Relaxed structures from a DFT study of interstitial H at the extrinsic stacking fault on (111) in Si (Fd-3m)

They can include metastable forms, forms that only their symmetry keeps from distorting, and reference structures, such as a clean host or a free molecule. Many lattices were held, and may come from another functional. Learned potentials proposed many of the starting structures, and made any amorphous part.

A periodic cell with the fault and a point defect at one site (1 H and 240 Si atoms, charge +1), relaxed in r2SCAN:
241
Lattice="11.54 -6.6626 0 0 13.3252 0 0 0 31.4439" pbc="T T T"
Si 3.852 0 -0.001
Si 9.558 3.279 0.003
Si 1.941 3.384 -0.003
Si 7.686 6.662 -0.002
Si 1.983 9.935 0.001
Si 0.001 0.381 0.12
Si 5.768 -3.321 2.345
Si 3.854 0.012 2.35
Si 7.692 0.009 2.347
Si 5.771 3.341 2.345
Si 0 6.664 2.346
Si 3.848 6.672 2.347
Si 7.685 6.675 2.35
Si 9.608 -3.315 2.352
Si 0 0.03 2.426
Si 1.931 3.348 2.352
Si 9.622 3.334 2.357
Si 1.917 9.995 2.355
Si 7.689 -4.431 3.135
Si 1.938 -1.104 3.132
Si 5.773 -1.103 3.135
Si 9.614 -1.097 3.137
Si 3.85 2.232 3.135
Si 7.69 2.229 3.135
Si 1.926 5.566 3.138
Si 5.767 5.559 3.135
Si 9.601 5.559 3.134
Si 0 8.881 3.138
Si 3.849 8.892 3.135
Si 0 2.267 3.161
Si 7.691 -4.433 5.49
Si 1.923 -1.104 5.49
Si 5.77 -1.102 5.49
Si 9.614 -1.1 5.492
Si -0.001 2.24 5.511
Si 3.847 2.23 5.49
Si 7.693 2.23 5.49
Si 1.924 5.563 5.493
Si 5.769 5.56 5.49
Si 9.615 5.559 5.491
Si -0.001 8.89 5.493
Si 3.846 8.892 5.49
Si 9.614 -5.543 6.274
Si 3.848 -2.213 6.274
Si 7.692 -2.212 6.274
Si 1.925 1.119 6.273
Si 5.77 1.118 6.273
Si 9.615 1.119 6.276
Si 3.846 4.45 6.274
Si 7.691 4.45 6.274
Si -0.001 4.461 6.283
Si 1.924 7.782 6.276
Si 5.769 7.781 6.273
Si -0.001 11.111 6.272
Si 9.615 -5.546 8.629
Si 3.845 -2.214 8.629
Si 7.692 -2.214 8.629
Si 11.539 -2.211 8.636
Si 1.923 1.116 8.628
Si 5.769 1.117 8.628
Si 9.615 1.118 8.63
Si 3.846 4.448 8.629
Si 7.693 4.449 8.629
Si 1.922 7.78 8.63
Si 5.768 7.78 8.628
Si -0.001 11.111 8.628
Si 5.769 -3.325 9.41
Si 9.615 -3.325 9.411
Si -0.001 0.006 9.41
Si 3.847 0.007 9.411
Si 7.692 0.006 9.411
Si 1.923 3.337 9.411
Si 5.769 3.338 9.41
Si 9.616 3.338 9.411
Si -0.001 6.672 9.414
Si 3.846 6.669 9.411
Si 7.691 6.669 9.411
Si 1.922 10.001 9.411
Si 11.539 -6.659 11.763
Si 5.768 -3.327 11.763
Si 9.615 -3.328 11.764
Si 3.846 0.004 11.763
Si 7.692 0.004 11.763
Si 11.539 0.005 11.766
Si 1.922 3.335 11.763
Si 5.769 3.335 11.763
Si 9.616 3.336 11.763
Si 3.845 6.667 11.764
Si 7.692 6.667 11.763
Si 1.922 9.998 11.764
Si 7.692 -4.438 12.548
Si 1.922 -1.106 12.549
Si 5.769 -1.107 12.549
Si 9.615 -1.107 12.549
Si -0.001 2.225 12.548
Si 3.846 2.225 12.548
Si 7.693 2.225 12.548
Si 1.922 5.556 12.549
Si 5.769 5.556 12.549
Si 9.616 5.556 12.548
Si 3.845 8.887 12.549
Si -0.001 8.888 12.55
Si 7.692 -4.44 14.921
Si 1.922 -1.109 14.922
Si 5.769 -1.109 14.922
Si 9.616 -1.109 14.922
Si -0.001 2.222 14.921
Si 3.846 2.222 14.921
Si 7.693 2.223 14.922
Si 1.923 5.553 14.922
Si 5.769 5.553 14.922
Si 9.616 5.554 14.921
Si -0.001 8.886 14.923
Si 3.846 8.885 14.922
Si 5.769 -3.33 15.707
Si 9.615 -3.331 15.706
Si -0.001 0.001 15.707
Si 3.846 0.001 15.707
Si 7.692 0.001 15.707
Si 1.923 3.332 15.706
Si 5.769 3.332 15.707
Si 9.615 3.333 15.707
Si -0.001 6.664 15.707
Si 3.846 6.664 15.707
Si 7.692 6.664 15.707
Si 1.923 9.995 15.707
Si 5.77 -3.332 18.058
Si 9.616 -3.333 18.056
Si 0 -0.001 18.057
Si 3.846 -0.001 18.057
Si 7.693 -0.001 18.057
Si 1.924 3.33 18.056
Si 5.769 3.33 18.057
Si 9.616 3.331 18.058
Si 0 6.662 18.057
Si 3.847 6.662 18.058
Si 7.693 6.662 18.057
Si 1.923 9.993 18.058
Si 3.847 -2.222 18.842
Si 7.693 -2.222 18.842
Si 1.923 1.109 18.842
Si 5.769 1.109 18.842
Si 9.616 1.11 18.842
Si 0 4.439 18.839
Si 3.846 4.44 18.842
Si 7.692 4.44 18.842
Si 1.923 7.772 18.842
Si 5.77 7.772 18.843
Si 9.616 7.772 18.842
Si 0 11.103 18.843
Si 7.693 -2.224 21.215
Si 1.923 1.106 21.215
Si 5.77 1.107 21.216
Si 9.616 1.107 21.215
Si 0 4.434 21.211
Si 3.847 4.438 21.215
Si 7.692 4.438 21.215
Si 1.924 7.77 21.215
Si 5.77 7.77 21.216
Si 9.617 7.769 21.215
Si 0 11.101 21.216
Si 3.848 11.101 21.215
Si 9.617 -3.335 22
Si 3.846 -0.004 22.002
Si 7.693 -0.003 22.001
Si 1.924 3.327 22
Si 5.769 3.328 22.002
Si 9.616 3.329 22.001
Si 0 6.655 21.993
Si 3.847 6.659 22.001
Si 7.694 6.659 22.001
Si 1.924 9.991 22.001
Si 5.771 9.99 22.002
Si 0 13.322 22.002
Si 0 6.644 24.342
Si 9.616 -3.337 24.352
Si 3.848 -0.005 24.355
Si 7.693 -0.005 24.353
Si 1.925 3.325 24.352
Si 5.769 3.327 24.355
Si 9.615 3.325 24.354
Si 3.847 6.658 24.353
Si 7.692 6.658 24.354
Si 1.926 9.988 24.354
Si 5.771 9.989 24.355
Si 0 13.322 24.356
Si 5.771 -1.115 25.138
Si 9.615 -1.118 25.135
Si 0 2.218 25.135
Si 3.847 2.215 25.138
Si 7.692 2.215 25.137
Si 1.925 5.545 25.135
Si 5.77 5.547 25.137
Si 9.617 5.548 25.137
Si 0.001 8.865 25.111
Si 3.849 8.878 25.137
Si 7.694 8.878 25.138
Si 1.924 12.211 25.138
Si 1.937 -1.116 27.496
Si 5.773 -1.115 27.491
Si 9.614 -1.122 27.49
Si 0.001 2.227 27.49
Si 3.849 2.214 27.493
Si 7.69 2.213 27.492
Si 1.927 5.541 27.489
Si 5.767 5.548 27.491
Si 9.604 5.547 27.495
Si 0 8.833 27.459
Si 3.851 8.876 27.492
Si 7.691 8.876 27.493
Si 0 11.066 28.196
Si 9.625 -5.552 28.272
Si 7.692 -2.228 28.28
Si 1.916 1.111 28.274
Si 5.769 1.103 28.282
Si 9.609 1.097 28.275
Si 0.001 4.444 28.281
Si 3.849 4.435 28.28
Si 7.686 4.432 28.276
Si 1.932 7.759 28.274
Si 5.772 7.766 28.282
Si 3.855 11.095 28.277
Si 0.001 10.727 30.505
Si 9.558 -5.489 30.627
Si 3.853 -2.214 30.629
Si 7.675 -2.208 30.634
Si 5.768 1.115 30.637
Si 9.603 1.072 30.63
Si 1.983 1.18 30.628
Si 0 4.45 30.636
Si 7.685 4.449 30.628
Si 3.868 4.455 30.634
Si 1.939 7.73 30.63
Si 5.773 7.78 30.637
H 0.041 12.24 30.971
Si 5.768 -3.329 31.434
Si 9.602 -3.283 31.44
Si 7.675 -0.004 31.436
Si 5.772 3.332 31.434
Si 0 6.661 31.435
Si 3.867 6.658 31.437

A periodic cell with the fault and a point defect at one site (1 H and 240 Si atoms, charge +1), relaxed in r2SCAN:
241
Lattice="11.54 -6.6626 0 0 13.3252 0 0 0 31.4439" pbc="T T T"
Si 11.22 -6.469 2.196
Si 5.784 -3.326 2.326
Si 9.599 -3.295 2.321
Si 3.93 0.03 2.315
Si 7.718 0.017 2.325
Si 1.94 3.343 2.318
Si 5.782 3.333 2.327
Si 9.627 3.332 2.319
Si 3.853 6.644 2.325
Si 0.01 6.671 2.327
Si 7.65 6.68 2.32
Si 1.964 9.912 2.32
H 0.935 12.678 2.673
Si 7.699 -4.432 3.125
Si 11.534 -4.36 3.138
Si 5.82 -1.112 3.13
Si 9.628 -1.087 3.126
Si 3.857 2.236 3.133
Si 7.704 2.229 3.124
Si 5.76 5.544 3.127
Si 9.537 5.541 3.133
Si 1.927 5.559 3.124
Si 3.893 8.848 3.132
Si 0.005 8.887 3.132
Si 2.258 -1.296 3.256
Si 7.7 -4.435 5.48
Si 5.793 -1.104 5.485
Si 9.631 -1.107 5.48
Si 0.005 2.222 5.492
Si 3.867 2.229 5.484
Si 7.709 2.225 5.479
Si 1.937 5.553 5.479
Si 5.783 5.553 5.481
Si 9.626 5.565 5.488
Si 0.013 8.878 5.484
Si 3.864 8.876 5.487
Si 1.956 -1.118 5.561
Si 9.62 -5.544 6.273
Si 3.893 -2.236 6.296
Si 7.711 -2.217 6.271
Si 1.942 1.128 6.269
Si 5.787 1.116 6.269
Si 9.628 1.112 6.269
Si 0.014 4.448 6.269
Si 3.86 4.448 6.27
Si 7.706 4.442 6.269
Si 1.937 7.772 6.27
Si 5.787 7.771 6.273
Si 0.003 11.096 6.267
Si 9.627 -5.548 8.627
Si 3.869 -2.223 8.646
Si 7.707 -2.217 8.626
Si 1.934 1.115 8.626
Si 5.783 1.115 8.624
Si 9.628 1.113 8.624
Si 0.012 4.445 8.624
Si 3.858 4.445 8.624
Si 7.706 4.444 8.624
Si 1.935 7.775 8.624
Si 5.784 7.773 8.627
Si 0.01 11.108 8.624
Si 5.792 -3.334 9.417
Si 9.629 -3.327 9.409
Si 0.01 0.004 9.406
Si 3.86 0.005 9.407
Si 7.705 0.004 9.408
Si 1.935 3.336 9.408
Si 5.781 3.335 9.407
Si 9.628 3.333 9.407
Si 0.011 6.666 9.407
Si 3.859 6.666 9.408
Si 7.706 6.664 9.41
Si 1.935 9.995 9.407
Si 5.783 -3.329 11.767
Si 9.627 -3.327 11.762
Si 0.009 0.004 11.76
Si 3.856 0.005 11.76
Si 7.703 0.004 11.76
Si 1.933 3.335 11.761
Si 5.78 3.336 11.76
Si 9.627 3.335 11.76
Si 0.009 6.666 11.759
Si 3.856 6.666 11.761
Si 7.704 6.666 11.762
Si 1.932 9.998 11.76
Si 1.933 -1.106 12.545
Si 5.78 -1.106 12.546
Si 9.626 -1.106 12.546
Si 0.01 2.225 12.546
Si 3.857 2.226 12.546
Si 7.703 2.225 12.546
Si 1.933 5.556 12.546
Si 5.78 5.556 12.547
Si 9.627 5.556 12.547
Si 0.01 8.887 12.546
Si 3.856 8.887 12.546
Si 7.706 -4.439 12.55
Si 7.702 -4.436 14.922
Si 1.931 -1.104 14.918
Si 5.777 -1.104 14.919
Si 9.624 -1.104 14.919
Si 0.008 2.227 14.919
Si 3.854 2.228 14.919
Si 7.701 2.227 14.919
Si 1.931 5.558 14.919
Si 5.778 5.559 14.92
Si 9.625 5.558 14.92
Si 0.007 8.889 14.919
Si 3.854 8.89 14.919
Si 5.777 -3.325 15.704
Si 9.625 -3.325 15.706
Si 0.007 0.006 15.705
Si 3.853 0.007 15.704
Si 7.7 0.007 15.704
Si 1.93 3.338 15.704
Si 5.777 3.338 15.705
Si 9.624 3.337 15.705
Si 0.007 6.669 15.704
Si 3.854 6.669 15.704
Si 7.701 6.668 15.706
Si 1.93 10 15.704
Si 5.776 -3.323 18.055
Si 9.623 -3.323 18.056
Si 0.006 0.008 18.056
Si 3.853 0.009 18.054
Si 7.699 0.009 18.055
Si 1.93 3.34 18.055
Si 5.776 3.34 18.055
Si 9.623 3.34 18.055
Si 0.006 6.671 18.055
Si 3.853 6.672 18.055
Si 7.7 6.671 18.056
Si 1.929 10.002 18.054
Si 9.623 -5.544 18.841
Si 3.851 -2.212 18.838
Si 7.699 -2.212 18.84
Si 1.929 1.119 18.84
Si 5.775 1.119 18.84
Si 9.622 1.119 18.84
Si 0.006 4.45 18.84
Si 3.853 4.451 18.84
Si 7.699 4.45 18.841
Si 1.929 7.782 18.84
Si 5.776 7.782 18.84
Si 0.005 11.113 18.84
Si 9.621 -5.542 21.214
Si 3.85 -2.21 21.211
Si 7.698 -2.21 21.213
Si 1.927 1.121 21.213
Si 5.774 1.121 21.213
Si 9.621 1.121 21.213
Si 0.004 4.452 21.213
Si 3.851 4.452 21.213
Si 7.698 4.452 21.214
Si 1.927 7.783 21.213
Si 5.774 7.783 21.213
Si 0.004 11.115 21.213
Si 5.773 -3.32 21.996
Si 9.621 -3.321 21.998
Si 0.005 0.01 22
Si 3.851 0.011 21.998
Si 7.698 0.011 21.998
Si 1.928 3.342 21.998
Si 5.774 3.342 21.999
Si 9.621 3.341 21.999
Si 0.004 6.674 21.999
Si 3.851 6.673 21.999
Si 7.698 6.673 21.999
Si 1.927 10.005 21.998
Si 5.77 -3.318 24.347
Si 9.62 -3.32 24.351
Si 0.003 0.011 24.353
Si 3.849 0.012 24.351
Si 7.696 0.012 24.351
Si 1.927 3.343 24.351
Si 5.773 3.343 24.352
Si 9.619 3.342 24.352
Si 0.003 6.674 24.352
Si 3.85 6.674 24.351
Si 7.696 6.674 24.352
Si 1.926 10.006 24.351
Si 7.692 -4.428 25.125
Si 1.927 -1.099 25.134
Si 5.773 -1.098 25.132
Si 9.62 -1.099 25.133
Si 0.004 2.233 25.133
Si 3.849 2.232 25.133
Si 7.696 2.232 25.134
Si 1.927 5.564 25.134
Si 5.773 5.564 25.134
Si 9.62 5.563 25.134
Si 0.003 8.895 25.134
Si 3.849 8.895 25.132
Si 7.685 -4.423 27.477
Si 1.927 -1.099 27.49
Si 5.773 -1.096 27.486
Si 9.619 -1.097 27.487
Si 0.003 2.235 27.488
Si 3.85 2.235 27.488
Si 7.696 2.233 27.489
Si 1.926 5.565 27.488
Si 5.772 5.565 27.488
Si 9.618 5.563 27.489
Si 0.002 8.895 27.489
Si 3.847 8.895 27.486
Si 9.608 -5.533 28.247
Si 3.852 -2.209 28.269
Si 7.695 -2.206 28.269
Si 1.927 1.122 28.27
Si 5.772 1.123 28.272
Si 9.619 1.123 28.272
Si 0.003 4.456 28.271
Si 3.85 4.455 28.271
Si 7.695 4.454 28.272
Si 1.926 7.786 28.272
Si 5.77 7.786 28.269
Si 0.005 11.116 28.273
Si 9.581 -5.518 30.595
Si 3.859 -2.215 30.624
Si 7.693 -2.203 30.624
Si 1.932 1.134 30.628
Si 5.772 1.125 30.627
Si 9.619 1.12 30.626
Si 11.537 4.442 30.631
Si 0.003 4.459 30.625
Si 3.852 4.456 30.626
Si 7.692 4.452 30.626
Si 1.924 7.784 30.627
Si 5.766 7.786 30.623
Si 11.515 -6.634 31.331
Si 5.779 -3.322 31.415
Si 9.617 -3.308 31.409
Si 3.85 0.003 31.405
Si 7.695 0.015 31.415
Si 5.77 3.343 31.417
Si 9.613 3.339 31.412
Si 1.927 3.351 31.411
Si 0.002 6.677 31.416
Si 3.848 6.674 31.414
Si 7.684 6.672 31.409
Si 1.936 10.008 31.409

A periodic cell with the fault and a point defect at one site (1 H and 240 Si atoms, charge +1), relaxed in r2SCAN:
241
Lattice="11.54 -6.6626 0 0 13.3252 0 0 0 31.4439" pbc="T T T"
Si 5.773 -3.333 2.337
Si 9.62 -3.332 2.338
Si 0.004 0 2.336
Si 3.85 0 2.337
Si 7.698 -0.002 2.338
Si 1.926 3.331 2.337
Si 5.773 3.331 2.337
Si 9.62 3.331 2.336
Si 0.003 6.662 2.338
Si 3.849 6.661 2.336
Si 7.696 6.662 2.337
Si 1.926 9.994 2.338
Si 7.696 -4.442 3.12
Si 1.927 -1.11 3.12
Si 5.774 -1.111 3.118
Si 9.622 -1.112 3.122
Si 0.004 2.221 3.12
Si 3.85 2.22 3.12
Si 7.697 2.22 3.118
Si 1.926 5.551 3.12
Si 5.773 5.551 3.12
Si 9.621 5.553 3.117
Si 0.003 8.883 3.12
Si 3.85 8.882 3.117
Si 7.698 -4.443 5.474
Si 1.929 -1.11 5.474
Si 5.776 -1.113 5.472
Si 9.624 -1.113 5.478
Si 0.005 2.22 5.475
Si 3.851 2.22 5.475
Si 7.7 2.22 5.471
Si 1.928 5.551 5.475
Si 5.774 5.55 5.474
Si 9.624 5.553 5.47
Si 0.005 8.883 5.474
Si 3.851 8.879 5.471
Si 3.853 -2.225 6.25
Si 7.702 4.442 6.249
Si 9.622 -5.552 6.257
Si 7.699 -2.222 6.256
Si 1.928 1.111 6.259
Si 5.777 1.109 6.252
Si 9.623 1.109 6.256
Si 0.009 4.439 6.263
Si 3.851 4.441 6.258
Si 1.928 7.772 6.257
Si 5.774 7.771 6.256
Si 0.006 11.105 6.256
Si 9.623 -5.552 8.611
Si 7.7 -2.222 8.61
Si 1.93 1.108 8.615
Si 5.78 1.107 8.605
Si 9.624 1.109 8.61
Si 0.011 4.438 8.622
Si 3.854 4.442 8.614
Si 7.71 4.445 8.601
Si 1.929 7.772 8.611
Si 5.776 7.77 8.611
Si 0.008 11.105 8.611
Si 3.855 11.094 8.601
Si 5.778 -3.335 9.392
Si 9.623 -3.332 9.395
Si 0.005 0 9.396
Si 3.856 -0.011 9.374
Si 7.701 -0.002 9.392
Si 1.938 3.326 9.41
Si 5.788 3.334 9.373
Si 9.627 3.331 9.392
Si 0.006 6.662 9.395
Si 3.851 6.663 9.396
Si 7.701 6.662 9.393
Si 1.931 9.993 9.393
Si 9.619 -3.328 11.748
Si 3.86 -0.033 11.721
Si 7.701 -0.001 11.745
Si 5.808 3.341 11.72
Si 9.632 3.332 11.744
Si 0.001 6.664 11.747
Si 7.702 6.661 11.746
Si 1.932 9.992 11.747
Si 5.779 9.986 11.745
Si 0.003 -0.001 11.75
Si 1.933 3.329 11.775
Si 3.852 6.666 11.75
Si 7.7 -4.446 12.538
Si 1.928 -1.111 12.531
Si 5.784 -1.122 12.533
Si 9.621 -1.109 12.539
Si 0 2.222 12.536
Si 3.894 2.198 12.459
Si 7.714 2.22 12.532
Si 1.925 5.557 12.537
Si 5.776 5.553 12.531
Si 9.622 5.55 12.54
Si 0.01 8.885 12.539
Si 3.854 8.886 12.541
Si 4.173 2.037 14.789
Si 11.454 -4.46 14.906
Si 1.918 -1.109 14.903
Si 5.798 -1.14 14.908
Si 9.612 -1.104 14.912
Si 7.739 2.217 14.907
Si 1.897 5.644 14.907
Si 5.769 5.561 14.903
Si 9.614 5.561 14.913
Si 0.001 8.912 14.911
Si 3.843 8.886 14.913
Si 7.673 8.876 14.911
H 2.884 2.803 15.285
Si 9.566 -3.318 15.721
Si 3.867 -0.076 15.728
Si 7.696 0.002 15.714
Si 11.504 0.044 15.721
Si 5.853 3.356 15.727
Si 9.632 3.351 15.716
Si 3.854 6.67 15.722
Si 7.691 6.664 15.713
Si 1.926 10 15.713
Si 5.765 9.978 15.716
Si 0 13.32 15.722
Si 1.586 3.53 15.843
Si 5.763 -3.325 18.067
Si 9.6 -3.328 18.072
Si 3.851 0.008 18.077
Si 7.695 0.003 18.065
Si 11.532 0.018 18.072
Si 5.769 3.329 18.076
Si 9.611 3.34 18.066
Si 1.897 3.35 18.144
Si 3.843 6.678 18.07
Si 7.685 6.669 18.064
Si 11.528 6.664 18.07
Si 1.917 10.003 18.064
Si 9.607 -5.548 18.857
Si 3.839 -2.217 18.858
Si 7.682 -2.215 18.859
Si 11.501 -2.195 18.884
Si 1.912 1.103 18.854
Si 5.775 1.111 18.86
Si 9.608 1.123 18.86
Si 11.534 4.445 18.858
Si 3.85 4.46 18.854
Si 7.689 4.451 18.858
Si 1.918 7.784 18.857
Si 5.767 7.782 18.858
Si 9.612 -5.548 21.23
Si 3.843 -2.217 21.231
Si 7.687 -2.215 21.232
Si 1.92 1.114 21.231
Si 5.768 1.115 21.233
Si 9.611 1.118 21.232
Si 3.844 4.447 21.231
Si 7.69 4.447 21.231
Si 11.536 4.446 21.231
Si 1.92 7.779 21.23
Si 5.767 7.778 21.231
Si 11.527 -2.211 21.253
Si 11.536 -6.659 22.017
Si 5.766 -3.327 22.019
Si 9.606 -3.329 22.024
Si 3.844 0.004 22.017
Si 7.691 0.005 22.02
Si 11.535 0.013 22.024
Si 1.919 3.337 22.016
Si 5.768 3.336 22.017
Si 9.613 3.337 22.019
Si 3.844 6.668 22.017
Si 7.69 6.667 22.018
Si 1.92 9.999 22.018
Si 11.539 -6.659 24.37
Si 5.767 -3.329 24.372
Si 9.612 -3.329 24.375
Si 3.845 0.003 24.371
Si 7.691 0.003 24.372
Si 11.538 0.005 24.375
Si 1.922 3.334 24.37
Si 5.768 3.334 24.371
Si 9.615 3.335 24.371
Si 3.845 6.665 24.37
Si 7.691 6.665 24.371
Si 1.922 9.997 24.371
Si 7.69 -4.44 25.155
Si 11.538 -4.439 25.152
Si 1.922 -1.107 25.152
Si 5.768 -1.108 25.153
Si 9.615 -1.107 25.154
Si 3.845 2.224 25.152
Si 7.692 2.224 25.153
Si 11.538 2.226 25.155
Si 1.922 5.555 25.152
Si 5.768 5.555 25.152
Si 9.615 5.556 25.153
Si 3.845 8.886 25.153
Si 7.692 -4.441 27.509
Si 1.923 -1.109 27.507
Si 5.77 -1.109 27.507
Si 9.616 -1.109 27.508
Si 0 2.222 27.507
Si 3.847 2.222 27.507
Si 7.693 2.222 27.507
Si 1.923 5.553 27.507
Si 5.77 5.553 27.507
Si 9.617 5.554 27.507
Si 0 8.886 27.508
Si 3.846 8.885 27.507
Si 9.617 -5.551 28.289
Si 3.847 -2.22 28.289
Si 7.693 -2.22 28.289
Si 1.924 1.112 28.289
Si 5.77 1.112 28.29
Si 9.617 1.112 28.29
Si 0 4.443 28.29
Si 3.847 4.443 28.289
Si 7.694 4.443 28.289
Si 1.923 7.774 28.29
Si 5.77 7.774 28.29
Si 0 11.106 28.29
Si 9.618 -5.552 30.644
Si 3.848 -2.221 30.644
Si 7.695 -2.221 30.644
Si 1.925 1.111 30.644
Si 5.772 1.111 30.645
Si 9.618 1.11 30.644
Si 0.001 4.442 30.644
Si 3.848 4.442 30.643
Si 7.695 4.442 30.644
Si 1.925 7.773 30.644
Si 5.771 7.773 30.644
Si 0.002 11.105 30.644
Si 5.772 -3.331 31.426
Si 9.618 -3.331 31.427
Si 0.002 0.001 31.426
Si 3.848 0 31.426
Si 7.696 0 31.427
Si 1.925 3.331 31.427
Si 5.772 3.332 31.427
Si 9.618 3.332 31.426
Si 0.002 6.663 31.427
Si 3.848 6.662 31.426
Si 7.695 6.663 31.427
Si 1.925 9.994 31.427
